Relaxed structures: Fm-3m Fe3Si(110) on I4/m Ti5Se4(100)

3 cells of Fe3Si(110) on 2 of Ti5Se4(100), with [1-1-2] along [001]; the film is strained by +1.5% and −0.6% in the plane and −0.5% along its normal. The learned potential PET-MAD placed the film on the substrate, for up to three pairs of terminations. DFT then relaxed up to 6 Å on each side of the interface, with the rest of the substrate held and the rest of the film rigid, and the same atoms of each slab alone.

The strained slab of Fm-3m Fe3Si(110) alone (54 Fe and 18 Si atoms), relaxed in r2SCAN+rVV10:
72
Lattice="6.9694 0 0 0 9.658 0 0 0 23.04" pbc="T T F"
Fe 0.113 0.237 6.489
Fe 4.718 1.877 6.489
Fe 2.436 3.456 6.489
Fe 0.071 5.097 6.489
Fe 4.759 6.676 6.489
Fe 2.394 8.316 6.489
Si 2.415 1.057 6.579
Fe 0.092 2.667 6.635
Si 4.738 4.276 6.579
Fe 2.415 5.886 6.635
Si 0.092 7.496 6.579
Fe 4.738 9.105 6.635
Fe 3.586 0.249 8.54
Si 5.9 1.057 8.543
Fe 1.245 1.866 8.54
Fe 3.577 2.667 8.546
Fe 5.909 3.469 8.54
Si 1.254 4.277 8.543
Fe 3.568 5.085 8.54
Fe 5.9 5.886 8.546
Fe 1.263 6.688 8.54
Si 3.577 7.496 8.543
Fe 5.891 8.304 8.54
Fe 1.254 9.106 8.546
Fe 0.09 0.247 10.529
Si 2.415 1.058 10.508
Fe 4.74 1.868 10.529
Fe 0.092 2.667 10.532
Fe 2.413 3.467 10.529
Si 4.738 4.277 10.508
Fe 0.094 5.087 10.529
Fe 2.415 5.887 10.532
Fe 4.736 6.686 10.529
Si 0.092 7.496 10.508
Fe 2.417 8.306 10.529
Fe 4.738 9.106 10.532
Fe 3.577 0.253 12.507
Si 5.9 1.058 12.507
Fe 1.253 1.862 12.507
Fe 3.577 2.667 12.507
Fe 5.9 3.472 12.507
Si 1.253 4.277 12.507
Fe 3.577 5.082 12.507
Fe 5.9 5.887 12.507
Fe 1.253 6.691 12.507
Si 3.577 7.496 12.507
Fe 5.9 8.301 12.507
Fe 1.253 9.106 12.507
Fe 0.092 0.253 14.48
Si 2.415 1.058 14.48
Fe 4.738 1.862 14.48
Fe 0.092 2.667 14.48
Fe 2.415 3.472 14.48
Si 4.738 4.277 14.48
Fe 0.092 5.082 14.48
Fe 2.415 5.887 14.48
Fe 4.738 6.691 14.48
Si 0.092 7.496 14.48
Fe 2.415 8.301 14.48
Fe 4.738 9.106 14.48
Fe 3.577 0.253 16.453
Si 5.9 1.058 16.453
Fe 1.253 1.862 16.453
Fe 3.577 2.667 16.453
Fe 5.9 3.472 16.453
Si 1.253 4.277 16.453
Fe 3.577 5.082 16.453
Fe 5.9 5.887 16.453
Fe 1.253 6.691 16.453
Si 3.577 7.496 16.453
Fe 5.9 8.301 16.453
Fe 1.253 9.106 16.453
